Relaxed structures from a DFT study of one added water molecule (whole or as two hydroxyls) in amorphous In-Zn oxide (In:Zn = 1:2)

They can include metastable forms and reference structures, such as a clean host or a free molecule. Learned potentials proposed many of the starting structures, and made any amorphous part.

A periodic cell (H2In24O85Zn48), relaxed in r2SCAN:
159
Lattice="12.4829 0 0 0 12.4829 0 0 0 12.4829" pbc="T T T"
O 12.306 11.884 0.073
Zn 2.703 0.105 0.221
In 4.893 7.982 0.267
O 2.294 4.564 0.546
O 11.646 2.954 0.603
O 8.117 3.784 0.574
In 8.426 9.003 0.589
O 8.976 6.811 0.673
O 9.502 0.969 0.85
Zn 11.506 0.996 0.827
O 7.544 11.142 0.764
Zn 5.64 11.454 0.783
O 2.837 7.762 0.926
O 11.363 8.485 0.867
O 5.692 6.051 1.048
O 5.102 2.898 1.141
O 2.344 10.826 1.076
O 2.249 1.7 1.173
Zn 9.766 3.013 1.234
Zn 4.17 4.633 1.266
O 11.376 5.743 1.381
In 0.463 4.451 1.567
O 5.176 9.67 1.67
Zn 6.857 3.109 1.931
Zn 3.918 1.751 2.228
In 0.585 11.302 2.18
O 4.816 0.021 2.308
Zn 12.294 7.726 2.333
In 8.415 12.273 2.327
O 12.278 0.71 2.63
In 9.601 6.085 2.61
O 8.456 8.819 2.657
Zn 2.748 7.28 2.822
O 1.034 6.354 2.948
In 3.656 10.704 2.904
O 10.17 11.354 2.921
O 7.448 1.564 3.045
O 9.721 3.918 2.97
O 3.72 5.518 3.046
Zn 5.572 6.218 3.026
Zn 6.629 9.464 3.048
O 12.422 9.606 3.244
Zn 1.346 1.676 3.27
O 0.644 3.62 3.444
O 6.448 4.409 3.522
O 2.023 11.859 3.645
In 10.218 9.441 3.676
H 7.285 4.946 3.793
O 10.84 7.358 3.801
O 7.238 11.266 3.775
Zn 5.881 0.382 3.942
O 3.096 2.423 3.87
O 5.713 7.895 3.945
O 2.923 8.891 3.905
Zn 11.014 0.164 4.031
Zn 8.741 2.556 4.099
Zn 11.319 3.541 4.109
O 8.275 6.034 4.242
In 2.564 4.429 4.403
Zn 0.027 6.053 4.576
O 10.481 1.903 4.738
Zn 1.171 9.211 4.736
O 4.87 11.054 4.707
Zn 7.08 7.282 5.186
Zn 4.302 8.492 5.322
H 4.188 11.301 5.373
Zn 1.27 12.069 5.421
O 5.384 1.57 5.487
In 5.924 3.66 5.511
O 10.973 4.933 5.5
O 1.05 1.56 5.601
Zn 6.826 10.782 5.595
O 0.419 7.684 5.728
O 11.686 12.047 5.742
O 7.963 3.099 5.797
O 10.254 9.463 5.82
O 1.279 5.088 5.917
Zn 10.997 7.597 5.928
In 3.111 1.827 6.001
O 3.893 3.875 6.075
In 8.878 5.122 6.105
O 3.731 6.842 6.236
O 7.073 8.962 6.199
O 6.66 5.597 6.302
O 1.151 10.331 6.346
In 11.59 1.5 6.544
O 3.323 12.282 6.559
Zn 8.012 1.374 6.841
O 4.416 9.582 6.943
Zn 11.662 10.488 6.852
Zn 5.189 0.197 6.995
Zn 8.815 8.831 7.007
O 7.062 12.131 7.002
Zn 12.166 4.737 7.059
In 1.817 6.852 7.07
O 9.578 6.987 7.064
Zn 5.207 6.311 7.346
O 9.817 1.25 7.605
In 2.737 10.458 7.663
O 11.89 3.086 7.927
Zn 3.326 4.201 7.969
Zn 6.029 9.439 7.99
O 2.653 2.367 8.157
O 8.923 4.644 8.18
O 12.227 6.314 8.337
O 5.244 4.545 8.612
O 2.024 8.477 8.558
O 7.511 2.047 8.688
Zn 9.403 2.894 8.659
O 11.558 10.049 8.719
O 5.087 0.926 8.823
O 2.508 5.731 8.805
O 5.523 7.59 8.823
O 8.173 9.126 8.791
Zn 5.746 2.716 9.005
O 12.219 0.432 9.149
Zn 7.191 5.011 9.099
In 9.998 6.296 9.092
In 0.841 2.215 9.183
Zn 10.339 0.652 9.438
In 6.993 12.482 9.38
O 5.956 10.678 9.505
O 2.701 11.434 9.484
Zn 3.387 1.011 9.647
In 0.158 8.371 9.592
In 3.601 7.528 9.655
Zn 0.701 5.391 9.847
In 9.75 9.923 9.819
Zn 7.074 8.054 10.012
O 8.977 11.922 9.977
O 8.076 6.386 10.168
O 10.641 7.98 10.273
O 9.862 2.354 10.505
Zn 4.353 10.845 10.51
In 0.795 11.718 10.482
O 0.766 3.641 10.674
Zn 4.711 4.568 10.7
O 10.807 5.25 10.736
O 1.865 1.034 10.918
O 4.02 2.773 10.896
O 6.678 4.149 10.852
O 0.737 6.881 11.15
Zn 11.287 3.478 11.227
O 3.811 9.065 11.163
O 0.663 9.747 11.159
Zn 8.043 2.687 11.321
O 4.058 6.263 11.276
O 7.033 1.016 11.381
Zn 2.237 2.822 11.947
O 6.828 8.179 11.941
O 9.665 10.21 11.899
Zn 8.637 12.224 11.938
O 4.471 12.262 11.916
Zn 5.281 1.689 11.961
In 11.035 6.821 12.091
In 7.449 5.718 12.184
Zn 2.261 6.322 12.187
Zn 2.19 9.31 12.323
Zn 11.541 10.101 12.42

A periodic cell (H2In24O85Zn48), relaxed in HSE06:
159
Lattice="12.4829 0 0 0 12.4829 0 0 0 12.4829" pbc="T T T"
O 12.317 11.87 0.099
Zn 2.719 0.1 0.223
In 4.894 7.981 0.253
O 2.275 4.568 0.545
O 11.646 2.952 0.605
O 8.111 3.778 0.576
In 8.423 8.998 0.584
O 8.963 6.802 0.689
Zn 11.508 0.988 0.849
O 11.377 8.47 0.836
O 7.545 11.151 0.769
Zn 5.634 11.445 0.798
O 9.504 0.959 0.86
O 2.855 7.766 0.913
O 5.687 6.051 1.034
O 2.352 10.824 1.082
O 2.252 1.7 1.151
O 5.093 2.895 1.151
Zn 9.765 3.008 1.237
Zn 4.155 4.628 1.273
O 11.363 5.73 1.371
In 0.452 4.455 1.563
O 5.167 9.662 1.671
Zn 6.849 3.103 1.936
Zn 3.891 1.746 2.228
In 0.609 11.308 2.183
O 4.798 0.017 2.315
Zn 12.272 7.744 2.331
In 8.408 12.269 2.33
O 12.29 0.696 2.647
In 9.606 6.08 2.612
O 8.462 8.849 2.639
Zn 2.742 7.283 2.806
O 1.023 6.377 2.92
In 3.659 10.697 2.912
O 7.46 1.56 3.045
O 9.714 3.921 2.968
Zn 5.569 6.213 3.015
Zn 6.626 9.462 3.041
O 10.133 11.37 2.978
O 3.712 5.517 3.051
O 12.404 9.627 3.233
Zn 1.308 1.702 3.338
O 0.633 3.655 3.443
O 6.45 4.412 3.535
In 10.208 9.451 3.679
O 2.026 11.818 3.659
H 7.281 4.942 3.8
O 10.825 7.374 3.784
O 7.221 11.269 3.769
Zn 5.877 0.377 3.94
O 3.083 2.433 3.873
O 5.719 7.886 3.945
O 2.92 8.888 3.9
Zn 11.029 0.16 4.054
Zn 8.743 2.561 4.106
Zn 11.303 3.562 4.113
O 8.286 6.031 4.246
In 2.579 4.427 4.408
Zn 0.063 6.061 4.566
O 10.49 1.911 4.742
Zn 1.162 9.214 4.726
O 4.864 11.057 4.712
Zn 7.078 7.278 5.187
Zn 4.295 8.489 5.319
H 4.187 11.302 5.376
Zn 1.286 12.065 5.436
O 5.378 1.581 5.482
In 5.931 3.66 5.519
O 10.972 4.96 5.497
O 1.06 1.562 5.574
Zn 6.834 10.783 5.591
O 0.418 7.679 5.728
O 7.963 3.108 5.8
O 10.254 9.455 5.813
O 11.701 12.063 5.775
O 1.298 5.098 5.9
Zn 10.984 7.584 5.903
In 3.115 1.828 5.994
O 3.904 3.868 6.067
In 8.876 5.131 6.109
O 7.08 8.964 6.202
O 6.66 5.593 6.303
O 3.724 6.852 6.254
O 1.154 10.323 6.351
In 11.591 1.513 6.534
O 3.315 12.291 6.558
Zn 8.019 1.376 6.852
O 4.406 9.59 6.941
Zn 11.663 10.477 6.851
Zn 5.19 0.209 6.992
Zn 12.173 4.745 7.044
Zn 8.817 8.82 7.017
O 7.063 12.137 6.992
In 1.814 6.854 7.07
O 9.58 6.981 7.071
Zn 5.201 6.303 7.349
O 9.828 1.277 7.61
In 2.734 10.454 7.657
O 11.949 3.073 7.889
Zn 3.331 4.191 7.966
Zn 6.02 9.431 7.987
O 2.649 2.356 8.147
O 8.93 4.655 8.178
O 12.225 6.303 8.333
O 5.252 4.536 8.611
O 2.016 8.467 8.562
O 7.501 2.044 8.692
Zn 9.372 2.898 8.67
O 11.54 10.027 8.719
O 5.094 0.912 8.824
O 2.515 5.731 8.789
O 5.513 7.589 8.828
O 8.187 9.113 8.806
Zn 5.737 2.703 9.068
Zn 7.199 5.012 9.105
In 10.002 6.298 9.097
O 12.221 0.434 9.194
In 0.847 2.205 9.178
Zn 10.333 0.66 9.437
In 6.998 12.479 9.376
O 5.965 10.686 9.49
O 2.696 11.42 9.472
Zn 3.384 0.993 9.618
In 3.594 7.531 9.648
In 0.157 8.375 9.6
Zn 0.707 5.395 9.841
In 9.75 9.917 9.822
Zn 7.074 8.043 10.016
O 8.978 11.916 9.979
O 8.081 6.38 10.186
O 10.65 7.972 10.272
O 9.862 2.364 10.504
Zn 4.363 10.844 10.498
In 0.809 11.725 10.496
O 0.766 3.63 10.652
Zn 4.72 4.588 10.687
O 10.808 5.257 10.738
O 1.881 1.026 10.903
O 4.041 2.783 10.877
O 6.683 4.156 10.854
O 0.743 6.884 11.138
O 0.67 9.762 11.147
Zn 11.294 3.483 11.227
O 3.818 9.062 11.152
Zn 8.043 2.685 11.327
O 4.05 6.274 11.262
O 7.029 1.02 11.368
Zn 2.244 2.819 11.935
O 6.826 8.192 11.949
O 9.656 10.188 11.892
Zn 8.623 12.227 11.939
O 4.481 12.254 11.915
Zn 5.272 1.683 11.964
In 11.032 6.814 12.088
In 7.456 5.707 12.193
Zn 2.263 6.328 12.186
Zn 2.204 9.321 12.316
Zn 11.537 10.096 12.402

A periodic cell (H2In24O85Zn48), relaxed in r2SCAN:
159
Lattice="12.4829 0 0 0 12.4829 0 0 0 12.4829" pbc="T T T"
Zn 2.604 0.107 0.144
O 12.29 11.899 0.09
In 4.893 7.951 0.295
O 11.594 2.94 0.634
O 8.09 3.743 0.579
O 2.324 4.559 0.596
In 8.383 9.012 0.614
O 8.969 6.815 0.722
O 7.493 11.157 0.819
Zn 5.596 11.472 0.832
O 9.47 0.918 0.928
Zn 11.472 0.985 0.871
O 11.346 8.504 0.91
O 2.834 7.783 0.958
O 2.197 1.698 1.112
O 5.05 2.823 1.131
O 5.722 6.057 1.085
O 2.289 10.838 1.051
Zn 9.697 2.942 1.274
Zn 4.225 4.613 1.386
O 11.418 5.758 1.409
In 0.458 4.393 1.55
O 5.134 9.674 1.686
Zn 6.81 3.122 1.965
Zn 3.809 1.727 2.22
In 0.558 11.345 2.195
Zn 12.35 7.673 2.298
In 8.35 12.195 2.432
O 4.731 12.462 2.448
In 9.594 6.035 2.648
O 12.245 0.726 2.697
O 8.411 8.95 2.682
In 3.559 10.679 2.801
Zn 2.835 7.287 2.853
O 9.716 3.901 2.991
O 1.108 6.374 2.983
O 10.13 11.34 3.005
O 7.458 1.521 3.083
O 3.773 5.566 3.106
Zn 5.78 6.076 3.127
Zn 6.55 9.448 3.114
O 12.461 9.606 3.22
Zn 1.241 1.714 3.462
O 0.612 3.678 3.475
O 6.276 4.247 3.452
In 10.286 9.376 3.593
O 2.025 11.832 3.664
O 10.894 7.347 3.768
O 3.049 2.441 3.875
O 2.988 8.941 3.921
O 6.871 11.282 3.874
Zn 5.866 0.57 3.952
O 5.712 7.856 3.959
Zn 10.992 0.146 4.126
Zn 8.713 2.586 4.134
Zn 11.293 3.55 4.154
O 8.39 6.223 4.324
In 2.571 4.463 4.393
Zn 0.08 6.024 4.577
Zn 1.188 9.191 4.712
O 10.477 1.914 4.794
Zn 7.129 7.367 5.203
Zn 4.359 8.494 5.328
In 5.906 3.736 5.402
O 5.343 1.579 5.525
O 10.983 4.974 5.52
Zn 1.382 12.082 5.483
O 1.039 1.635 5.595
O 0.428 7.677 5.723
Zn 7.301 10.951 5.721
O 9.178 11.75 5.708
O 7.925 3.145 5.816
O 10.347 9.473 5.819
H 9.772 10.945 5.752
O 11.829 12.043 5.818
Zn 10.992 7.537 5.859
In 3.114 1.905 6.033
O 1.305 5.086 5.967
O 3.899 3.937 6.084
In 8.84 5.161 6.093
O 7.194 9.063 6.194
O 6.653 5.661 6.289
O 1.24 10.262 6.341
O 3.737 6.996 6.382
H 9.4 12.309 6.494
In 11.601 1.5 6.587
O 3.188 12.362 6.572
O 4.605 9.924 6.668
Zn 5.078 0.032 6.93
Zn 7.832 1.552 6.949
Zn 11.833 10.431 6.903
Zn 12.159 4.748 7.08
In 1.79 6.872 7.111
O 9.639 6.992 7.102
Zn 8.887 8.783 7.061
O 6.973 12.254 7.141
Zn 5.24 6.321 7.387
O 9.741 1.191 7.579
In 2.846 10.431 7.612
Zn 6.066 9.508 7.924
O 11.794 3.108 7.972
Zn 3.318 4.251 7.976
O 2.593 2.433 8.167
O 8.938 4.653 8.173
O 12.257 6.328 8.378
Zn 9.485 2.916 8.642
O 5.237 4.592 8.643
O 2.059 8.513 8.574
O 5.03 0.924 8.766
O 7.475 2.163 8.811
O 5.499 7.711 8.789
O 8.198 9.151 8.813
O 11.614 10.099 8.791
O 2.504 5.756 8.852
Zn 5.625 2.719 8.986
O 12.17 0.467 9.104
Zn 7.218 4.945 9.132
In 9.992 6.303 9.123
In 0.798 2.248 9.218
In 6.934 0.027 9.403
O 2.698 11.394 9.443
Zn 10.287 0.655 9.457
O 5.914 10.684 9.489
Zn 3.335 0.979 9.577
In 0.18 8.362 9.629
In 3.608 7.531 9.684
Zn 0.715 5.402 9.898
In 9.758 9.943 9.866
Zn 7.056 8.067 10.004
O 8.937 11.928 10.015
O 8.061 6.394 10.17
O 10.652 7.996 10.297
In 0.751 11.677 10.374
O 9.852 2.361 10.505
Zn 4.337 10.837 10.537
O 0.75 3.651 10.727
Zn 4.711 4.58 10.74
O 10.802 5.265 10.77
O 1.829 0.999 10.854
O 4.014 2.775 10.852
O 6.66 4.184 10.898
O 0.752 6.894 11.198
O 3.806 9.063 11.195
O 0.648 9.758 11.181
Zn 7.992 2.686 11.282
Zn 11.25 3.487 11.273
O 4.066 6.278 11.308
O 6.995 1.001 11.399
Zn 2.269 2.839 11.939
O 6.816 8.197 11.943
O 9.641 10.22 11.944
Zn 5.238 1.679 11.963
O 4.433 12.249 11.959
Zn 8.599 12.241 11.991
In 11.018 6.836 12.128
In 7.449 5.712 12.218
Zn 2.273 6.313 12.248
Zn 2.175 9.297 12.324
Zn 11.53 10.12 12.45

A periodic cell (H2In24O85Zn48), relaxed in HSE06:
159
Lattice="12.4829 0 0 0 12.4829 0 0 0 12.4829" pbc="T T T"
Zn 2.621 0.098 0.134
O 12.295 11.887 0.128
In 4.894 7.951 0.277
O 11.599 2.946 0.638
O 8.084 3.742 0.583
O 2.297 4.563 0.59
In 8.381 9.007 0.61
O 8.952 6.808 0.734
O 7.496 11.167 0.83
Zn 5.593 11.461 0.849
O 9.472 0.919 0.933
Zn 11.472 0.985 0.891
O 2.852 7.787 0.939
O 11.357 8.491 0.869
O 2.211 1.69 1.087
O 5.041 2.815 1.143
O 5.711 6.054 1.067
O 2.295 10.834 1.051
Zn 9.702 2.953 1.274
Zn 4.204 4.601 1.385
O 11.391 5.75 1.399
In 0.445 4.418 1.555
O 5.13 9.663 1.69
Zn 6.797 3.125 1.975
Zn 3.792 1.711 2.224
In 0.576 11.354 2.193
Zn 12.318 7.698 2.297
In 8.347 12.203 2.429
O 4.718 12.445 2.463
O 12.256 0.717 2.713
In 9.591 6.046 2.654
O 8.421 8.964 2.666
Zn 2.816 7.284 2.828
In 3.553 10.66 2.792
O 1.083 6.395 2.945
O 9.705 3.914 2.991
O 7.466 1.521 3.086
O 3.748 5.558 3.101
Zn 5.753 6.078 3.11
Zn 6.557 9.448 3.11
O 10.094 11.355 3.051
O 12.435 9.63 3.208
Zn 1.206 1.75 3.495
O 0.601 3.711 3.474
O 6.264 4.255 3.464
In 10.271 9.396 3.609
O 2.026 11.782 3.672
O 10.877 7.372 3.753
O 3.032 2.444 3.876
O 2.981 8.931 3.907
O 6.881 11.283 3.88
Zn 5.874 0.561 3.951
O 5.719 7.851 3.961
Zn 11.002 0.147 4.141
Zn 8.714 2.594 4.139
Zn 11.276 3.576 4.157
O 8.412 6.228 4.342
In 2.588 4.454 4.404
Zn 0.115 6.034 4.567
Zn 1.178 9.2 4.698
O 10.486 1.926 4.795
Zn 7.125 7.36 5.206
Zn 4.34 8.476 5.319
In 5.913 3.737 5.404
O 5.338 1.587 5.516
O 10.985 5.003 5.517
Zn 1.386 12.083 5.485
O 1.045 1.633 5.596
O 0.429 7.674 5.719
Zn 7.315 10.952 5.726
O 7.925 3.155 5.819
Zn 10.982 7.523 5.84
O 10.348 9.466 5.818
H 9.784 10.94 5.789
O 9.19 11.738 5.763
O 11.834 12.057 5.841
O 1.322 5.094 5.949
In 3.115 1.9 6.024
O 3.907 3.921 6.078
In 8.838 5.17 6.105
O 7.2 9.063 6.203
O 6.652 5.656 6.293
O 1.241 10.262 6.338
O 3.726 6.985 6.385
H 9.413 12.301 6.539
In 11.596 1.51 6.578
O 3.194 12.37 6.578
O 4.582 9.898 6.669
Zn 5.083 0.072 6.948
Zn 11.837 10.423 6.902
Zn 7.838 1.554 6.953
Zn 12.165 4.755 7.067
In 1.785 6.872 7.11
O 9.645 6.987 7.115
Zn 8.887 8.771 7.071
O 6.973 12.261 7.138
Zn 5.23 6.313 7.387
O 9.752 1.206 7.587
In 2.842 10.43 7.598
O 11.84 3.095 7.942
Zn 6.05 9.496 7.916
Zn 3.326 4.237 7.976
O 2.595 2.419 8.16
O 8.945 4.663 8.176
O 12.262 6.321 8.37
O 5.242 4.584 8.644
O 2.05 8.504 8.573
Zn 9.453 2.916 8.655
O 5.045 0.919 8.787
O 7.476 2.161 8.81
O 2.512 5.757 8.835
O 5.492 7.703 8.794
O 8.215 9.135 8.831
O 11.597 10.077 8.787
O 12.177 0.464 9.142
Zn 5.633 2.712 9.061
Zn 7.223 4.953 9.137
In 9.993 6.306 9.131
In 0.805 2.236 9.204
In 6.947 0.021 9.396
O 2.701 11.381 9.424
Zn 10.288 0.662 9.461
Zn 3.331 0.962 9.546
O 5.926 10.691 9.47
In 0.178 8.364 9.632
In 3.601 7.535 9.672
Zn 0.724 5.406 9.888
In 9.76 9.937 9.867
Zn 7.057 8.06 10.009
O 8.944 11.922 10.016
O 8.065 6.388 10.192
O 10.661 7.987 10.293
In 0.773 11.68 10.371
O 9.858 2.369 10.505
Zn 4.353 10.835 10.521
O 0.752 3.638 10.698
Zn 4.719 4.601 10.728
O 1.844 0.985 10.839
O 4.032 2.788 10.845
O 10.806 5.273 10.769
O 6.665 4.186 10.899
O 0.76 6.899 11.181
O 3.812 9.061 11.179
O 0.653 9.776 11.164
Zn 7.997 2.682 11.294
Zn 11.263 3.493 11.27
O 4.058 6.292 11.291
O 6.995 1.003 11.384
Zn 2.27 2.837 11.927
O 9.629 10.2 11.936
Zn 5.232 1.673 11.965
O 6.811 8.217 11.951
O 4.448 12.237 11.957
Zn 8.587 12.242 11.992
In 11.01 6.83 12.123
In 7.452 5.698 12.228
Zn 2.277 6.318 12.24
Zn 2.186 9.305 12.309
Zn 11.523 10.12 12.433
